Relaxed crystal structures

SrPdF6 (R-3), relaxed in r2SCAN+rVV10:
{"group": "R-3", "cell": {"a": 5.191, "c": 14.952}, "sites": [["Sr", "3a", 0, 0, 0], ["Pd", "3b", 0, 0, 0.5], ["F", "18f", 0.0496, 0.319, 0.4247]]}

LiAgF6 (R-3), relaxed in r2SCAN+rVV10:
{"group": "R-3", "cell": {"a": 4.845, "c": 13.457}, "sites": [["Li", "3a", 0, 0, 0], ["Ag", "3b", 0, 0, 0.5], ["F", "18f", -0.0042, 0.3155, 0.4182]]}

BeNiF6 (R-3), relaxed in r2SCAN+rVV10:
{"group": "R-3", "cell": {"a": 4.535, "c": 12.128}, "sites": [["Be", "3a", 0, 0, 0], ["Ni", "3b", 0, 0, 0.5], ["F", "18f", -0.0345, 0.3018, 0.4153]]}

MgNiF6 (R-3), relaxed in r2SCAN+rVV10:
{"group": "R-3", "cell": {"a": 4.763, "c": 13.013}, "sites": [["Mg", "3a", 0, 0, 0], ["Ni", "3b", 0, 0, 0.5], ["F", "18f", -0.0109, 0.2974, 0.421]]}

HgNiF6 (R-3), relaxed in r2SCAN+rVV10:
{"group": "R-3", "cell": {"a": 4.928, "c": 13.865}, "sites": [["Hg", "3a", 0, 0, 0], ["Ni", "3b", 0, 0, 0.5], ["F", "18f", 0.041, 0.3122, 0.4259]]}

BeNiF6 (P21/c), relaxed in r2SCAN+rVV10:
{"group": "P2_1/n", "cell": {"a": 5.18, "b": 8.119, "c": 7.735, "beta": 89.32}, "sites": [["Ni", "4e", 0.3749, 0.2697, 0.3575], ["Be", "4e", 0.8837, 0.1038, 0.2365], ["F", "4e", 0.1301, 0.1129, 0.3575], ["F", "4e", 0.8845, 0.2385, 0.0957], ["F", "4e", 0.6363, 0.114, 0.351], ["F", "4e", 0.8845, 0.9283, 0.1446], ["F", "4e", 0.135, 0.4146, 0.3718], ["F", "4e", 0.3743, 0.2726, 0.1365]]}

BeNiF6 (Pbca), relaxed in r2SCAN+rVV10:
{"group": "Pbca", "cell": {"a": 9.899, "b": 8.504, "c": 9.105}, "sites": [["Ni", "8c", 0.128, 0.1436, 0.1661], ["Be", "8c", 0.1396, 0.4527, 0.339], ["F", "8c", 0.1242, 0.2687, 0.3231], ["F", "8c", 0.0247, 0.5442, 0.2647], ["F", "8c", 0.2774, 0.4994, 0.2767], ["F", "8c", 0.1336, 0.4863, 0.5106], ["F", "8c", 0.0276, 0.2748, 0.0743], ["F", "8c", 0.2732, 0.2314, 0.1049]]}

BeNiF6 (R-3), relaxed in HSEsol:
{"group": "R-3", "cell": {"a": 4.569, "c": 12.028}, "sites": [["Be", "3a", 0, 0, 0], ["Ni", "3b", 0, 0, 0.5], ["F", "18f", -0.0455, 0.2886, 0.4159]]}

ZnNiF6 (R-3), relaxed in HSEsol:
{"group": "R-3", "cell": {"a": 4.853, "c": 12.968}, "sites": [["Zn", "3a", 0, 0, 0], ["Ni", "3b", 0, 0, 0.5], ["F", "18f", -0.0226, 0.283, 0.4219]]}
